Relaxed structures from a DFT study of interstitial C at the asymmetric 33.6° grain boundary (-2 -13 5)/(-3 -3 2) (Σ33) in bcc Mo

They can include metastable forms and reference structures, such as a clean host or a free molecule. Learned potentials proposed many of the starting structures, and made any amorphous part.

The boundary with its guest (C2Mo280), relaxed in r2SCAN:
282
Lattice="10.4499 0 0.007 0 13.3676 -0.0036 4.41 5.5258 31.8774" pbc="T T T"
Mo 2.846 9.287 0.081
Mo 8.07 9.28 0.084
Mo 3.33 1.119 0.355
Mo 8.557 1.112 0.352
Mo 3.799 6.314 0.562
Mo 9.023 6.311 0.569
Mo 4.267 11.515 0.759
Mo 9.494 11.508 0.761
Mo 9.979 3.342 1.035
Mo 4.758 3.345 1.052
Mo 5.225 8.544 1.199
Mo 10.447 8.542 1.209
Mo 0.481 0.374 1.46
Mo 5.704 0.367 1.455
Mo 0.946 5.566 1.687
Mo 6.179 5.562 1.701
Mo 1.416 10.773 1.89
Mo 6.647 10.764 1.885
Mo 1.914 2.61 2.169
Mo 7.128 2.6 2.164
Mo 2.364 7.806 2.327
Mo 7.603 7.793 2.332
Mo 2.849 12.999 2.566
Mo 8.086 12.989 2.565
Mo 3.33 4.838 2.821
Mo 8.544 4.816 2.827
Mo 3.784 10.037 2.986
Mo 9.014 10.02 2.995
Mo 4.283 1.84 3.286
Mo 9.516 1.86 3.28
Mo 4.746 7.096 3.425
Mo 9.955 7.041 3.465
Mo 5.221 12.23 3.669
Mo 10.44 12.248 3.677
Mo 5.704 4.077 4.023
Mo 10.941 4.078 3.964
Mo 0.928 9.283 4.107
Mo 6.168 9.278 4.113
Mo 6.692 1.056 4.342
Mo 1.427 1.118 4.369
Mo 1.843 6.317 4.562
Mo 7.112 6.289 4.591
Mo 2.343 11.517 4.811
Mo 7.597 11.487 4.817
Mo 8.111 3.323 5.091
Mo 2.922 3.374 5.119
Mo 8.543 8.529 5.231
Mo 3.283 8.608 5.222
Mo 3.783 13.656 5.481
Mo 9.052 13.712 5.5
Mo 4.181 5.85 5.649
Mo 9.483 5.523 5.71
Mo 4.687 10.723 5.891
Mo 9.914 10.731 5.894
Mo 5.332 2.224 6.243
Mo 10.501 2.635 6.217
C 4.779 4.073 6.165
Mo 10.893 7.82 6.351
Mo 5.7 7.864 6.372
Mo 6.19 12.866 6.569
Mo 0.935 12.978 6.561
Mo 1.469 4.816 6.92
Mo 6.68 4.766 6.92
Mo 7.123 9.937 7.03
Mo 1.847 9.976 7.015
Mo 2.421 1.909 7.247
Mo 7.726 1.905 7.258
Mo 2.793 7.147 7.405
Mo 8.072 7.066 7.384
Mo 3.219 12.331 7.782
Mo 8.448 12.349 7.785
Mo 3.848 4.033 8.156
Mo 9.106 4.034 8.224
Mo 4.185 9.134 8.258
Mo 9.418 9.1 8.264
Mo 5.276 6.339 8.443
Mo 10.487 6.299 8.442
Mo 10.326 14.403 8.399
Mo 5.081 14.305 8.451
Mo 5.488 11.347 8.617
Mo 10.695 11.374 8.612
Mo 2.585 6.031 9.66
Mo 7.806 6.024 9.653
Mo 7.948 10.642 9.745
Mo 2.71 10.652 9.747
Mo 2.669 15.027 9.72
Mo 7.882 15.011 9.728
Mo 6.41 3.814 10.018
Mo 11.642 3.809 9.984
Mo 6.545 8.393 10.005
Mo 11.77 8.402 10.02
Mo 6.615 12.849 10.379
Mo 11.833 12.869 10.362
Mo 5.015 6.07 10.939
Mo 10.239 6.069 10.947
Mo 5.095 10.51 11.019
Mo 10.32 10.515 11.015
Mo 5.074 15.061 10.979
Mo 10.298 15.062 10.958
Mo 3.601 3.862 11.518
Mo 8.834 3.855 11.521
Mo 3.643 8.299 11.493
Mo 8.87 8.295 11.494
Mo 3.721 12.806 11.554
Mo 8.948 12.802 11.556
Mo 2.174 6.098 12.225
Mo 7.398 6.099 12.227
Mo 7.463 10.543 12.314
Mo 2.236 10.551 12.313
Mo 2.213 15.046 12.285
Mo 7.443 15.041 12.294
Mo 6.011 3.885 12.888
Mo 11.233 3.883 12.887
Mo 6.018 8.306 12.873
Mo 11.244 8.309 12.872
Mo 6.04 12.793 12.96
Mo 11.264 12.796 12.951
Mo 4.567 6.091 13.57
Mo 9.792 6.09 13.569
Mo 4.598 10.546 13.614
Mo 9.822 10.545 13.614
Mo 4.584 15.03 13.603
Mo 9.81 15.029 13.6
Mo 3.163 3.883 14.242
Mo 8.386 3.883 14.241
Mo 3.167 8.314 14.228
Mo 8.392 8.312 14.23
Mo 3.186 12.797 14.267
Mo 8.413 12.792 14.269
Mo 6.952 6.099 14.909
Mo 12.178 6.099 14.909
Mo 6.972 10.548 14.939
Mo 12.197 10.548 14.936
Mo 6.966 15.019 14.946
Mo 12.191 15.018 14.943
Mo 5.542 3.871 15.59
Mo 10.768 3.871 15.589
Mo 5.538 8.324 15.587
Mo 10.766 8.323 15.586
Mo 5.557 12.785 15.617
Mo 10.783 12.784 15.617
Mo 4.098 6.101 16.259
Mo 9.324 6.1 16.259
Mo 4.116 10.562 16.289
Mo 9.343 10.561 16.289
Mo 4.113 15.014 16.287
Mo 9.34 15.014 16.286
Mo 2.691 3.867 16.933
Mo 7.915 3.866 16.93
Mo 2.684 8.337 16.94
Mo 7.91 8.337 16.937
Mo 2.703 12.785 16.966
Mo 7.93 12.785 16.967
Mo 6.469 6.092 17.607
Mo 11.695 6.088 17.609
Mo 6.489 10.573 17.646
Mo 11.715 10.571 17.648
Mo 6.495 15.002 17.635
Mo 11.718 15.002 17.634
Mo 5.072 3.856 18.276
Mo 10.297 3.855 18.273
Mo 5.059 8.34 18.261
Mo 10.284 8.339 18.262
Mo 5.089 12.795 18.307
Mo 10.314 12.794 18.306
Mo 3.617 6.089 18.925
Mo 8.841 6.092 18.916
Mo 3.638 10.576 19.003
Mo 8.863 10.579 19.003
Mo 3.648 15.001 18.989
Mo 8.871 15 18.988
Mo 7.438 3.844 19.582
Mo 12.668 3.839 19.591
Mo 7.419 8.342 19.562
Mo 12.646 8.334 19.563
Mo 7.484 12.786 19.649
Mo 12.708 12.787 19.651
Mo 5.933 6.082 20.32
Mo 11.161 6.079 20.321
Mo 6.011 10.589 20.382
Mo 11.238 10.586 20.383
Mo 6.047 15.03 20.354
Mo 11.281 15.023 20.358
Mo 4.583 3.823 20.918
Mo 9.807 3.824 20.896
Mo 4.562 8.37 20.861
Mo 9.786 8.375 20.856
Mo 4.642 12.816 20.929
Mo 9.867 12.815 20.937
Mo 3.049 6.016 21.514
Mo 8.266 6.036 21.497
Mo 3.111 10.483 21.856
Mo 8.337 10.492 21.871
Mo 3.24 15.076 21.892
Mo 8.471 15.071 21.858
Mo 7 3.874 22.148
Mo 6.933 8.243 22.131
Mo 12.171 8.233 22.129
Mo 12.213 3.858 22.156
Mo 7.075 12.86 22.223
Mo 12.297 12.854 22.216
Mo 4.186 7.511 23.264
Mo 9.394 7.538 23.259
Mo 9.801 4.58 23.425
Mo 9.606 12.546 23.433
Mo 4.394 12.586 23.434
Mo 4.556 4.482 23.477
Mo 5.464 9.784 23.612
Mo 10.697 9.751 23.617
Mo 5.776 14.851 23.651
Mo 11.033 14.852 23.72
Mo 6.433 6.536 24.091
Mo 11.662 6.554 24.094
Mo 12.088 11.738 24.471
Mo 6.81 11.819 24.492
Mo 7.156 16.98 24.618
Mo 12.46 16.975 24.629
Mo 7.759 8.948 24.846
Mo 13.034 8.909 24.861
Mo 8.201 14.119 24.956
Mo 13.413 14.069 24.956
Mo 13.947 5.907 25.314
Mo 8.691 6.019 25.307
Mo 9.182 11.021 25.504
Mo 3.988 11.065 25.525
Mo 9.55 16.661 25.633
C 10.081 14.821 25.716
Mo 4.38 16.25 25.659
Mo 4.968 8.154 25.982
Mo 10.195 8.162 25.985
Mo 10.7 13.035 26.227
Mo 5.398 13.362 26.166
Mo 5.83 5.173 26.376
Mo 11.099 5.229 26.395
Mo 6.338 10.355 26.645
Mo 11.599 10.277 26.654
Mo 11.959 15.511 26.757
Mo 6.771 15.562 26.785
Mo 7.284 7.398 27.059
Mo 12.538 7.368 27.065
Mo 7.769 12.596 27.285
Mo 13.038 12.568 27.314
Mo 8.189 17.828 27.534
Mo 13.454 17.767 27.507
Mo 8.714 9.607 27.763
Mo 13.954 9.602 27.769
Mo 3.94 14.807 27.912
Mo 9.178 14.808 27.853
Mo 4.441 6.637 28.199
Mo 9.661 6.655 28.207
Mo 4.926 11.844 28.411
Mo 10.135 11.789 28.451
Mo 5.366 17.025 28.596
Mo 10.599 17.045 28.59
Mo 11.098 8.848 28.89
Mo 5.867 8.865 28.881
Mo 6.337 14.069 29.049
Mo 11.551 14.047 29.055
Mo 6.796 5.896 29.311
Mo 12.032 5.886 29.31
Mo 7.278 11.092 29.544
Mo 12.517 11.079 29.549
Mo 7.754 16.285 29.711
Mo 12.968 16.275 29.707
Mo 8.235 8.121 29.991
Mo 13.465 8.111 29.986
Mo 8.702 13.323 30.175
Mo 13.935 13.319 30.189
Mo 9.177 18.518 30.421
Mo 14.4 18.51 30.416
Mo 4.435 10.343 30.667
Mo 9.657 10.341 30.677
Mo 4.902 15.542 30.841
Mo 10.123 15.54 30.824
Mo 5.387 7.377 31.115
Mo 10.614 7.37 31.117
Mo 5.859 12.574 31.307
Mo 11.083 12.571 31.314
Mo 6.325 17.773 31.524
Mo 11.552 17.766 31.521
Mo 6.811 9.605 31.792
Mo 12.036 9.598 31.795

The boundary with its guests taken out again (Mo280), relaxed in r2SCAN:
280
Lattice="10.4499 0 -0.0036 0 13.3676 0.0033 4.4206 5.5252 31.8204" pbc="T T T"
Mo 2.848 9.286 0.102
Mo 8.073 9.286 0.103
Mo 3.328 1.113 0.344
Mo 8.553 1.113 0.344
Mo 3.799 6.314 0.564
Mo 9.024 6.314 0.564
Mo 4.272 11.513 0.778
Mo 9.497 11.514 0.778
Mo 4.752 3.341 1.018
Mo 9.977 3.341 1.018
Mo 5.225 8.541 1.22
Mo 10.45 8.541 1.22
Mo 0.476 0.373 1.459
Mo 5.701 0.373 1.459
Mo 0.953 5.566 1.682
Mo 6.178 5.566 1.683
Mo 1.421 10.774 1.907
Mo 6.646 10.774 1.907
Mo 1.902 2.602 2.141
Mo 7.127 2.602 2.141
Mo 2.376 7.796 2.339
Mo 7.601 7.796 2.339
Mo 2.851 13.002 2.58
Mo 8.076 13.002 2.58
Mo 3.333 4.823 2.802
Mo 8.558 4.823 2.802
Mo 3.789 10.029 3.008
Mo 9.014 10.029 3.008
Mo 4.277 1.863 3.272
Mo 9.502 1.863 3.273
Mo 4.747 7.05 3.464
Mo 9.972 7.05 3.464
Mo 5.214 12.254 3.688
Mo 10.439 12.254 3.689
Mo 5.717 4.083 3.944
Mo 10.942 4.083 3.944
Mo 0.94 9.278 4.119
Mo 6.165 9.278 4.119
Mo 1.423 1.118 4.363
Mo 6.648 1.119 4.363
Mo 1.893 6.29 4.573
Mo 7.118 6.29 4.573
Mo 2.358 11.515 4.832
Mo 7.583 11.516 4.833
Mo 2.87 3.362 5.06
Mo 8.094 3.362 5.06
Mo 3.317 8.54 5.231
Mo 8.542 8.541 5.231
Mo 3.802 13.742 5.498
Mo 9.027 13.742 5.498
Mo 4.278 5.539 5.692
Mo 9.503 5.539 5.692
Mo 4.687 10.74 5.894
Mo 9.912 10.74 5.894
Mo 5.232 2.636 6.208
Mo 10.457 2.636 6.208
Mo 5.688 7.815 6.35
Mo 10.912 7.815 6.35
Mo 0.927 12.997 6.559
Mo 6.151 12.997 6.557
Mo 1.473 4.797 6.897
Mo 6.698 4.798 6.897
Mo 1.866 9.957 7.014
Mo 7.091 9.957 7.014
Mo 2.402 1.962 7.219
Mo 7.626 1.963 7.219
Mo 2.845 7.077 7.363
Mo 8.069 7.076 7.363
Mo 3.205 12.388 7.778
Mo 8.429 12.39 7.779
Mo 3.849 4.055 8.184
Mo 9.074 4.057 8.186
Mo 4.186 9.107 8.249
Mo 9.411 9.107 8.248
Mo 5.279 6.305 8.428
Mo 10.504 6.305 8.427
Mo 5.054 14.418 8.38
Mo 10.275 14.417 8.38
Mo 5.454 11.392 8.585
Mo 10.677 11.392 8.586
Mo 2.582 6.037 9.637
Mo 7.808 6.037 9.637
Mo 2.707 10.658 9.715
Mo 7.932 10.659 9.715
Mo 2.642 15.017 9.686
Mo 7.867 15.018 9.686
Mo 6.404 3.811 9.97
Mo 11.629 3.811 9.97
Mo 6.54 8.416 9.971
Mo 11.765 8.414 9.973
Mo 6.595 12.867 10.338
Mo 11.821 12.867 10.336
Mo 5.006 6.077 10.927
Mo 10.23 6.077 10.927
Mo 5.06 15.065 10.938
Mo 10.285 15.065 10.939
Mo 5.088 10.52 10.987
Mo 10.312 10.52 10.987
Mo 3.593 3.859 11.496
Mo 8.818 3.859 11.496
Mo 3.636 8.308 11.467
Mo 8.861 8.308 11.467
Mo 3.709 12.811 11.526
Mo 8.934 12.812 11.526
Mo 2.162 6.108 12.203
Mo 7.387 6.108 12.202
Mo 2.227 10.556 12.282
Mo 7.452 10.556 12.282
Mo 2.205 15.05 12.261
Mo 7.43 15.051 12.261
Mo 6.01 8.317 12.846
Mo 11.234 8.317 12.846
Mo 5.997 3.89 12.863
Mo 11.222 3.89 12.863
Mo 6.029 12.802 12.926
Mo 11.253 12.802 12.926
Mo 4.556 6.099 13.543
Mo 9.781 6.099 13.543
Mo 4.587 10.553 13.585
Mo 9.812 10.554 13.585
Mo 4.574 15.036 13.572
Mo 9.799 15.036 13.572
Mo 3.151 3.89 14.213
Mo 8.376 3.891 14.213
Mo 3.157 8.322 14.203
Mo 8.382 8.323 14.203
Mo 3.177 12.802 14.239
Mo 8.402 12.802 14.238
Mo 6.94 6.107 14.883
Mo 12.165 6.107 14.883
Mo 6.962 10.556 14.909
Mo 12.187 10.556 14.909
Mo 6.955 15.025 14.917
Mo 12.18 15.025 14.917
Mo 5.531 3.878 15.562
Mo 10.756 3.878 15.562
Mo 5.528 8.331 15.56
Mo 10.753 8.331 15.56
Mo 5.548 12.792 15.588
Mo 10.773 12.792 15.588
Mo 4.087 6.109 16.232
Mo 9.312 6.109 16.232
Mo 4.106 10.57 16.261
Mo 9.331 10.57 16.261
Mo 4.103 15.023 16.259
Mo 9.328 15.023 16.259
Mo 2.679 3.875 16.904
Mo 7.904 3.875 16.903
Mo 2.673 8.345 16.912
Mo 7.898 8.345 16.911
Mo 2.694 12.793 16.937
Mo 7.919 12.793 16.937
Mo 6.458 6.099 17.582
Mo 11.683 6.099 17.582
Mo 6.477 10.578 17.618
Mo 11.702 10.578 17.618
Mo 6.484 15.01 17.607
Mo 11.709 15.01 17.607
Mo 5.061 3.865 18.249
Mo 10.286 3.865 18.249
Mo 5.047 8.347 18.235
Mo 10.272 8.347 18.236
Mo 5.079 12.802 18.277
Mo 10.304 12.802 18.277
Mo 3.606 6.099 18.895
Mo 8.831 6.099 18.895
Mo 3.625 10.584 18.975
Mo 8.85 10.584 18.975
Mo 3.637 15.01 18.958
Mo 8.862 15.01 18.958
Mo 7.407 8.345 19.538
Mo 12.632 8.345 19.538
Mo 7.43 3.85 19.56
Mo 12.655 3.85 19.56
Mo 7.473 12.793 19.618
Mo 12.698 12.793 19.618
Mo 5.925 6.089 20.295
Mo 11.151 6.089 20.294
Mo 6.042 15.041 20.324
Mo 11.267 15.042 20.325
Mo 5.998 10.592 20.353
Mo 11.223 10.592 20.354
Mo 4.547 8.381 20.834
Mo 9.772 8.381 20.834
Mo 4.575 3.836 20.882
Mo 9.8 3.836 20.882
Mo 4.629 12.824 20.894
Mo 9.854 12.824 20.893
Mo 3.039 6.034 21.485
Mo 8.265 6.034 21.483
Mo 3.095 10.486 21.848
Mo 8.319 10.485 21.849
Mo 3.23 15.09 21.85
Mo 8.456 15.09 21.851
Mo 6.992 3.883 22.134
Mo 12.217 3.884 22.134
Mo 6.927 8.242 22.106
Mo 12.153 8.242 22.105
Mo 7.052 12.864 22.184
Mo 12.277 12.864 22.184
Mo 4.182 7.509 23.235
Mo 9.406 7.508 23.235
Mo 4.584 4.483 23.441
Mo 9.806 4.483 23.44
Mo 4.356 12.596 23.393
Mo 9.581 12.596 23.393
Mo 5.448 9.794 23.572
Mo 10.673 9.794 23.572
Mo 5.785 14.844 23.635
Mo 11.011 14.845 23.637
Mo 6.431 6.511 24.042
Mo 11.655 6.512 24.043
Mo 6.79 11.824 24.458
Mo 12.015 11.824 24.458
Mo 7.233 16.938 24.602
Mo 12.458 16.939 24.601
Mo 7.769 8.943 24.807
Mo 12.993 8.943 24.806
Mo 8.161 14.103 24.923
Mo 13.386 14.104 24.923
Mo 8.708 5.903 25.263
Mo 13.933 5.903 25.262
Mo 3.947 11.086 25.471
Mo 9.172 11.085 25.47
Mo 4.402 16.265 25.612
Mo 9.627 16.265 25.613
Mo 4.947 8.161 25.926
Mo 10.173 8.161 25.926
Mo 5.357 13.362 26.129
Mo 10.581 13.362 26.129
Mo 5.833 5.159 26.323
Mo 11.057 5.159 26.323
Mo 6.317 10.36 26.59
Mo 11.542 10.361 26.589
Mo 6.765 15.539 26.76
Mo 11.99 15.539 26.76
Mo 7.276 7.385 26.988
Mo 12.501 7.386 26.988
Mo 7.741 12.61 27.248
Mo 12.966 12.61 27.248
Mo 8.212 17.782 27.458
Mo 13.437 17.783 27.458
Mo 8.694 9.623 27.701
Mo 13.919 9.623 27.701
Mo 3.917 14.818 27.877
Mo 9.142 14.817 27.877
Mo 4.42 6.647 28.132
Mo 9.645 6.647 28.132
Mo 4.888 11.851 28.357
Mo 10.113 11.85 28.357
Mo 5.358 17.038 28.548
Mo 10.583 17.038 28.548
Mo 5.845 8.871 28.812
Mo 11.07 8.871 28.812
Mo 6.301 14.078 29.018
Mo 11.526 14.078 29.018
Mo 6.783 5.899 29.241
Mo 12.008 5.899 29.241
Mo 7.259 11.105 29.482
Mo 12.484 11.105 29.482
Mo 7.732 16.299 29.68
Mo 12.957 16.299 29.68
Mo 8.214 8.127 29.913
Mo 13.439 8.127 29.913
Mo 8.681 13.334 30.138
Mo 13.906 13.334 30.138
Mo 9.158 18.528 30.361
Mo 14.383 18.528 30.361
Mo 4.409 10.36 30.601
Mo 9.634 10.36 30.601
Mo 4.882 15.56 30.803
Mo 10.107 15.56 30.803
Mo 5.363 7.387 31.042
Mo 10.588 7.387 31.042
Mo 5.836 12.587 31.256
Mo 11.061 12.587 31.256
Mo 6.306 17.788 31.477
Mo 11.531 17.788 31.477
Mo 6.786 9.615 31.718
Mo 12.011 9.615 31.718
